Relaxed structures: R-3m Y2C(10-14) on Pm-3m CsCl(100)

5 cells of Y2C(10-14) on 8 of CsCl(100), with [3-2-1-1] along [001]; the film is strained by +1.4% and −0.9% in the plane and +0.0% along its normal. The learned potential PET-MAD placed the film on the substrate, for up to three pairs of terminations. DFT then relaxed up to 6 Å on each side of the interface, with the rest of the substrate held and the rest of the film rigid, and the same atoms of each slab alone.

The interface (25 C, 40 Cl, 40 Cs and 50 Y atoms), relaxed in r2SCAN+rVV10:
155
Lattice="0 8.185 0 -16.3699 0 0 0 0 46.08" pbc="T T F"
Cl -14.329 2.044 6.718
Cl -6.143 2.044 6.718
Cl -10.236 6.137 6.718
Cl -2.051 6.137 6.718
Cs -12.27 0.007 8.404
Cs -4.085 0.007 8.404
Cs -16.362 4.099 8.404
Cs -12.278 4.089 8.411
Cs -8.177 4.099 8.404
Cs -4.093 4.089 8.411
Cs -8.186 8.181 8.411
Cs -0.001 8.181 8.411
Cl -10.233 2.046 10.395
Cl -2.048 2.046 10.395
Cl -14.325 6.139 10.395
Cl -6.14 6.139 10.395
Cl -14.331 2.044 10.547
Cl -6.146 2.044 10.547
Cl -10.239 6.137 10.547
Cl -2.054 6.137 10.547
Cs -12.277 0 12.503
Cs -8.185 0 12.503
Cs -4.092 0 12.503
Cs 0 0 12.503
Cs -12.277 4.092 12.503
Cs -8.185 4.092 12.503
Cs -4.092 4.092 12.503
Cs 0 4.092 12.503
Cl -14.324 2.046 14.549
Cl -10.231 2.046 14.549
Cl -6.139 2.046 14.549
Cl -2.046 2.046 14.549
Cl -14.324 6.139 14.549
Cl -10.231 6.139 14.549
Cl -6.139 6.139 14.549
Cl -2.046 6.139 14.549
Cs -12.277 0 16.596
Cs -8.185 0 16.596
Cs -4.092 0 16.596
Cs 0 0 16.596
Cs -12.277 4.092 16.596
Cs -8.185 4.092 16.596
Cs -4.092 4.092 16.596
Cs 0 4.092 16.596
Cl -14.324 2.046 18.642
Cl -10.231 2.046 18.642
Cl -6.139 2.046 18.642
Cl -2.046 2.046 18.642
Cl -14.324 6.139 18.642
Cl -10.231 6.139 18.642
Cl -6.139 6.139 18.642
Cl -2.046 6.139 18.642
Cs -12.277 0 20.688
Cs -8.185 0 20.688
Cs -4.092 0 20.688
Cs 0 0 20.688
Cs -12.277 4.092 20.688
Cs -8.185 4.092 20.688
Cs -4.092 4.092 20.688
Cs 0 4.092 20.688
Cl -10.239 2.043 22.604
Cl -2.061 2.015 22.74
Cl -14.363 6.141 22.682
Cl -6.106 6.131 22.679
Cl -10.234 6.173 22.747
Cl -6.114 1.995 22.809
Cl -14.367 2.057 22.81
Cl -2.06 6.085 22.884
Cs -8.147 4.132 24.627
Cs -12.276 4.144 24.684
Cs -0.035 8.18 24.749
Cs -12.295 0.016 24.77
Cs -4.091 3.975 24.844
Cs -0.002 4.013 24.934
Cs -8.194 8.141 24.896
Cs -4.2 8.069 24.868
Cl -10.191 2.154 26.22
Cl -14.327 6.164 26.483
Cl -6.195 5.945 26.595
Cl -2.127 1.879 26.688
Y -9.648 3.254 28.694
Y -12.933 4.962 28.834
Y -16.065 6.521 28.794
Y -2.944 0.173 28.896
Y -6.285 1.778 29.025
Y -4.505 5.448 29.013
C -2.085 6.022 28.977
Y -7.681 7 29.041
Y -11.028 0.402 29.077
C -8.609 1.072 29.128
Y -14.321 2.013 29.134
C -11.958 2.77 29.132
Y -1.25 3.621 29.07
C -15.266 4.278 29.123
C -5.253 7.829 29.168
Y -2.14 5.91 31.409
C -11.091 0.287 31.493
Y -8.702 0.991 31.487
C -14.358 1.925 31.536
Y -11.968 2.633 31.492
C -1.289 3.586 31.516
Y -15.264 4.264 31.489
C -4.544 5.226 31.471
C -7.807 6.844 31.495
Y -5.406 7.558 31.513
Y -0.403 1.216 31.614
Y -3.678 2.872 31.602
Y -6.952 4.506 31.609
Y -10.211 6.131 31.579
Y -13.498 7.758 31.607
Y -11.127 0.233 33.98
Y -14.401 1.87 33.98
Y -1.305 3.507 33.98
Y -4.579 5.144 33.98
Y -7.853 6.781 33.98
C -0.42 1.175 34.083
C -3.694 2.812 34.083
C -6.968 4.449 34.083
C -10.242 6.086 34.083
C -13.516 7.723 34.083
Y -2.812 0.477 34.186
Y -6.086 2.114 34.186
Y -9.36 3.752 34.186
Y -12.634 5.388 34.186
Y -15.908 7.026 34.186
Y -0.435 1.148 36.573
Y -3.709 2.785 36.573
Y -6.983 4.422 36.573
Y -10.257 6.059 36.573
Y -13.531 7.696 36.573
C -2.83 0.453 36.659
Y -8.493 1.396 36.681
C -6.104 2.09 36.659
Y -11.767 3.033 36.681
C -9.378 3.727 36.659
Y -15.041 4.67 36.681
C -12.652 5.364 36.659
Y -1.945 6.307 36.681
C -15.926 7.001 36.659
Y -5.219 7.944 36.681
Y -2.878 0.353 39.083
C -8.556 1.276 39.071
Y -6.152 1.99 39.083
C -11.83 2.913 39.071
Y -9.425 3.627 39.083
C -15.104 4.55 39.071
Y -12.7 5.264 39.083
C -2.008 6.187 39.071
Y -15.973 6.901 39.083
C -5.282 7.824 39.071
Y -10.883 0.718 39.315
Y -14.157 2.355 39.315
Y -1.061 3.992 39.315
Y -4.335 5.629 39.315
Y -7.609 7.266 39.315

The strained slab of R-3m Y2C(10-14) alone (25 C and 50 Y atoms), relaxed in r2SCAN+rVV10:
75
Lattice="0 8.185 0 -16.3699 0 0 0 0 24" pbc="T T F"
Y -3.01 0.095 6.816
Y -6.284 1.732 6.816
Y -9.557 3.369 6.816
Y -12.832 5.005 6.816
Y -16.105 6.643 6.816
Y -11.014 0.452 6.999
C -8.617 1.154 7.029
Y -14.289 2.089 6.999
C -11.891 2.791 7.029
Y -1.193 3.726 6.999
C -15.165 4.428 7.029
Y -4.467 5.363 6.999
C -2.069 6.065 7.029
Y -7.74 7 6.999
C -5.343 7.702 7.029
C -11.075 0.327 9.413
Y -8.679 1.028 9.402
C -14.348 1.964 9.413
Y -11.953 2.665 9.402
C -1.252 3.602 9.413
Y -15.227 4.302 9.402
C -4.527 5.239 9.413
Y -2.131 5.939 9.402
C -7.801 6.875 9.413
Y -5.405 7.576 9.402
Y -0.385 1.247 9.515
Y -3.659 2.884 9.515
Y -6.933 4.521 9.515
Y -10.207 6.158 9.515
Y -13.48 7.795 9.515
Y -11.106 0.266 11.894
Y -14.38 1.902 11.894
Y -1.284 3.539 11.894
Y -4.558 5.176 11.894
Y -7.832 6.814 11.894
C -0.399 1.208 11.997
C -3.673 2.845 11.997
C -6.947 4.482 11.997
C -10.221 6.119 11.997
C -13.495 7.756 11.997
Y -2.791 0.51 12.101
Y -6.065 2.147 12.101
Y -9.339 3.784 12.101
Y -12.613 5.421 12.101
Y -15.887 7.058 12.101
Y -0.414 1.181 14.488
Y -3.688 2.818 14.488
Y -6.962 4.455 14.488
Y -10.236 6.092 14.488
Y -13.51 7.729 14.488
C -2.809 0.486 14.573
Y -8.472 1.429 14.596
C -6.083 2.123 14.573
Y -11.746 3.066 14.596
C -9.357 3.76 14.573
Y -15.02 4.703 14.596
C -12.631 5.397 14.573
Y -1.924 6.34 14.596
C -15.905 7.034 14.573
Y -5.198 7.977 14.596
Y -2.857 0.385 16.998
C -8.535 1.309 16.985
Y -6.13 2.022 16.998
C -11.809 2.946 16.985
Y -9.405 3.659 16.998
C -15.083 4.583 16.985
Y -12.678 5.296 16.998
C -1.987 6.22 16.985
Y -15.952 6.933 16.998
C -5.261 7.857 16.985
Y -10.862 0.751 17.229
Y -14.136 2.388 17.229
Y -1.04 4.024 17.229
Y -4.314 5.662 17.229
Y -7.588 7.298 17.229

The interface (25 C, 40 Cl, 40 Cs and 50 Y atoms), relaxed in r2SCAN+rVV10:
155
Lattice="0 8.185 0 -16.3699 0 0 0 0 48" pbc="T T F"
Cs -12.273 4.074 7.084
Cs -4.088 4.074 7.084
Cs -16.365 8.167 7.084
Cs -8.18 8.167 7.084
Cl -14.324 2.037 8.756
Cl -10.219 2.037 8.759
Cl -6.139 2.037 8.756
Cl -2.034 2.037 8.759
Cl -14.312 6.13 8.759
Cl -10.232 6.129 8.756
Cl -6.127 6.13 8.759
Cl -2.047 6.129 8.756
Cs -16.365 4.089 10.683
Cs -8.18 4.089 10.683
Cs -12.273 8.181 10.683
Cs -4.088 8.181 10.683
Cs -12.274 4.089 10.968
Cs -4.089 4.089 10.968
Cs -16.366 8.181 10.968
Cs -8.181 8.181 10.968
Cl -14.324 2.046 12.892
Cl -10.231 2.046 12.892
Cl -6.139 2.046 12.892
Cl -2.046 2.046 12.892
Cl -14.324 6.139 12.892
Cl -10.231 6.139 12.892
Cl -6.139 6.139 12.892
Cl -2.046 6.139 12.892
Cs -12.277 0 14.938
Cs -8.185 0 14.938
Cs -4.092 0 14.938
Cs 0 0 14.938
Cs -12.277 4.092 14.938
Cs -8.185 4.092 14.938
Cs -4.092 4.092 14.938
Cs 0 4.092 14.938
Cl -14.324 2.046 16.985
Cl -10.231 2.046 16.985
Cl -6.139 2.046 16.985
Cl -2.046 2.046 16.985
Cl -14.324 6.139 16.985
Cl -10.231 6.139 16.985
Cl -6.139 6.139 16.985
Cl -2.046 6.139 16.985
Cs -12.277 0 19.031
Cs -8.185 0 19.031
Cs -4.092 0 19.031
Cs 0 0 19.031
Cs -12.277 4.092 19.031
Cs -8.185 4.092 19.031
Cs -4.092 4.092 19.031
Cs 0 4.092 19.031
Cl -14.324 2.046 21.077
Cl -10.231 2.046 21.077
Cl -6.139 2.046 21.077
Cl -2.046 2.046 21.077
Cl -14.324 6.139 21.077
Cl -10.231 6.139 21.077
Cl -6.139 6.139 21.077
Cl -2.046 6.139 21.077
Cs -12.276 0.008 22.985
Cs -8.191 4.096 22.964
Cs -0.004 4.079 22.981
Cs -4.089 8.175 22.972
Cs -8.182 0.015 23.306
Cs -12.293 4.114 23.323
Cs -4.099 4.069 23.307
Cs -16.355 8.153 23.326
Cl -14.32 2.033 25.19
Cl -6.145 2.028 25.249
Cl -2.072 1.992 25.16
Cl -10.23 2.084 25.189
Cl -6.13 6.137 25.167
Cl -2.042 6.108 25.201
Cl -10.238 6.173 25.176
Cl -14.318 6.124 25.323
Cs -8.178 4.143 26.744
Cs -12.244 0.05 26.805
Cs -0.045 4.009 26.777
Cs -4.098 8.129 26.781
Y -7.079 1.766 30.447
Y -13.642 5.02 30.419
Y -0.542 6.678 30.433
Y -10.376 3.393 30.468
Y -3.795 0.154 30.583
Y -11.816 0.47 30.707
C -9.414 1.19 30.703
Y -15.092 2.099 30.669
C -12.703 2.81 30.699
Y -2.01 3.754 30.676
C -15.975 4.451 30.662
Y -5.253 5.41 30.664
C -2.86 6.11 30.711
Y -8.53 7.035 30.66
C -6.134 7.748 30.709
C -11.879 0.35 33.093
Y -9.475 1.054 33.073
C -15.154 1.988 33.084
Y -12.763 2.696 33.074
C -2.053 3.625 33.086
Y -16.029 4.329 33.051
C -5.329 5.266 33.085
Y -2.927 5.96 33.084
C -8.608 6.896 33.082
Y -6.217 7.602 33.082
Y -1.186 1.269 33.183
Y -4.471 2.911 33.184
Y -7.737 4.545 33.169
Y -11.012 6.177 33.178
Y -14.289 7.814 33.178
Y -11.921 0.274 35.562
Y -15.194 1.911 35.562
Y -2.099 3.547 35.562
Y -5.372 5.184 35.562
Y -8.646 6.821 35.562
C -1.213 1.216 35.666
C -4.487 2.853 35.666
C -7.761 4.49 35.666
C -11.035 6.127 35.666
C -14.309 7.764 35.666
Y -3.605 0.518 35.769
Y -6.879 2.155 35.769
Y -10.153 3.792 35.769
Y -13.427 5.429 35.769
Y -0.331 7.066 35.769
C -3.623 0.494 38.242
Y -1.228 1.189 38.156
C -6.897 2.131 38.242
Y -4.502 2.826 38.156
C -10.171 3.768 38.242
Y -7.776 4.463 38.156
C -13.445 5.405 38.242
Y -11.05 6.1 38.156
C -0.349 7.042 38.242
Y -14.324 7.737 38.156
Y -9.286 1.437 38.264
Y -12.56 3.074 38.264
Y -15.834 4.711 38.264
Y -2.738 6.348 38.264
Y -6.012 7.985 38.264
Y -3.671 0.394 40.666
C -9.349 1.317 40.654
Y -6.945 2.03 40.666
C -12.623 2.954 40.654
Y -10.219 3.667 40.666
C -15.897 4.591 40.654
Y -13.493 5.304 40.666
C -2.801 6.228 40.654
Y -0.397 6.941 40.666
C -6.075 7.865 40.654
Y -11.676 0.759 40.898
Y -14.95 2.396 40.898
Y -1.854 4.033 40.898
Y -5.128 5.67 40.898
Y -8.402 7.307 40.898
